Relaxed structures: P-4m2 InGaSb2(100) [zincblende (110)] on Fm-3m K2O(110)

1 cell of InGaSb2(100) on 1 of K2O(110), with [010] along [1-10]; the film is strained by +0.7% and −0.9% in the plane and +0.3% along its normal. The learned potential PET-MAD placed the film on the substrate, for up to three pairs of terminations. DFT then relaxed up to 6 Å on each side of the interface, with the rest of the substrate held and the rest of the film rigid, and the same atoms of each slab alone.

The interface (5 Ga, 5 In, 18 K, 9 O and 10 Sb atoms), relaxed in r2SCAN+rVV10:
47
Lattice="4.477 0 0 0 6.3315 0 0 0 53.76" pbc="T T F"
K 2.24 1.493 6.594
K 2.242 4.839 6.592
O 4.475 6.33 6.871
O 2.234 3.165 8.785
K 4.475 1.598 8.918
K 0.001 4.733 8.922
O 0 0 11.134
K 2.239 1.583 11.134
K 2.239 4.749 11.134
K 0 1.583 13.372
O 2.239 3.166 13.372
K 0 4.749 13.372
O 0 0 15.611
K 2.239 1.583 15.611
K 2.239 4.749 15.611
K 0 1.583 17.849
O 2.239 3.166 17.849
K 0 4.749 17.849
K 2.239 1.556 19.965
O 0 0.02 20.118
K 2.239 4.755 20.17
K 0.001 1.69 22.073
O 2.239 3.077 22.196
K 0.001 4.648 22.789
K 2.239 1.251 24.05
O 0 6.283 24.968
K 2.238 4.978 25.822
Ga 4.477 0.705 26.681
Sb 2.238 2.046 27.066
Sb 4.474 5.324 29
In 2.235 3.65 29.345
Ga 4.474 0.379 31.31
Sb 2.235 1.841 31.437
In 2.234 3.583 33.607
Sb 4.473 5.272 33.605
Ga 4.472 0.416 35.834
Sb 2.235 1.885 35.836
In 2.234 3.583 38.066
Sb 4.473 5.272 38.063
Ga 4.472 0.416 40.293
Sb 2.235 1.885 40.294
In 2.234 3.583 42.524
Sb 4.473 5.272 42.522
Sb 2.239 1.841 44.746
Ga 0.001 0.364 44.803
In 2.224 4.032 46.454
Sb 4.465 5.498 47.194

The strained slab of P-4m2 InGaSb2(100) [zincblende (110)] alone (5 Ga, 5 In and 10 Sb atoms), relaxed in r2SCAN+rVV10:
20
Lattice="4.477 0 0 0 6.3315 0 0 0 34.56" pbc="T T F"
Sb 2.228 2.034 6.975
Ga 4.463 0.857 7.844
In 2.234 3.526 9.4
Sb 4.472 5.233 9.604
Sb 2.232 1.898 11.73
Ga 4.468 0.415 11.798
In 2.226 3.56 13.998
Sb 4.465 5.249 13.996
Ga 4.464 0.393 16.225
Sb 2.227 1.863 16.227
In 2.226 3.56 18.456
Sb 4.465 5.249 18.454
Ga 4.464 0.393 20.683
Sb 2.227 1.863 20.685
In 2.226 3.56 22.915
Sb 4.465 5.249 22.913
Sb 2.231 1.818 25.136
Ga 4.47 0.341 25.194
In 2.216 4.009 26.845
Sb 4.457 5.475 27.585

The interface (5 Ga, 5 In, 18 K, 9 O and 10 Sb atoms), relaxed in r2SCAN+rVV10:
47
Lattice="4.477 0 0 0 6.3315 0 0 0 53.76" pbc="T T F"
K 2.24 1.493 6.533
K 2.242 4.839 6.531
O 4.475 6.33 6.81
O 2.234 3.165 8.724
K 4.475 1.598 8.857
K 0.001 4.733 8.861
O 0 0 11.073
K 2.239 1.583 11.073
K 2.239 4.749 11.073
K 0 1.583 13.311
O 2.239 3.166 13.311
K 0 4.749 13.311
O 0 0 15.55
K 2.239 1.583 15.55
K 2.239 4.749 15.55
K 0 1.583 17.788
O 2.239 3.166 17.788
K 0 4.749 17.788
K 2.238 1.547 19.94
K 2.238 4.729 20.076
O 0 6.322 20.054
K 0 1.609 22.113
O 2.239 3.068 22.171
K 0 4.652 22.468
K 2.238 1.219 24.061
O 4.475 6.157 24.643
K 2.237 4.662 25.16
In 4.475 0.415 26.71
Sb 2.236 2.008 27.093
Sb 4.471 4.892 28.947
Ga 2.232 3.44 29.272
In 4.47 0.238 31.235
Sb 2.231 1.925 31.411
Ga 2.23 3.465 33.55
Sb 4.47 4.934 33.552
In 4.468 0.3 35.782
Sb 2.231 1.99 35.78
Ga 2.23 3.465 38.009
Sb 4.47 4.934 38.011
In 4.468 0.3 40.24
Sb 2.231 1.99 40.239
Ga 2.23 3.465 42.468
Sb 4.47 4.934 42.469
Sb 2.234 1.932 44.638
In 4.473 0.222 44.803
Ga 2.226 3.9 46.383
Sb 4.467 5.079 47.242

The strained slab of P-4m2 InGaSb2(100) [zincblende (110)] alone (5 Ga, 5 In and 10 Sb atoms), relaxed in r2SCAN+rVV10:
20
Lattice="4.477 0 0 0 6.3315 0 0 0 33.6" pbc="T T F"
Sb 2.221 2.22 6.501
In 4.459 0.737 7.227
Ga 2.225 3.402 8.891
Sb 4.464 4.89 8.945
In 4.463 0.286 11.178
Sb 2.225 1.983 11.169
Ga 2.223 3.447 13.402
Sb 4.463 4.917 13.403
In 4.461 0.283 15.633
Sb 2.224 1.972 15.631
Ga 2.223 3.447 17.86
Sb 4.463 4.917 17.862
In 4.461 0.283 20.092
Sb 2.224 1.972 20.09
Ga 2.223 3.447 22.319
Sb 4.463 4.917 22.321
Sb 2.227 1.915 24.489
In 4.466 0.204 24.654
Ga 2.218 3.883 26.234
Sb 4.46 5.061 27.094
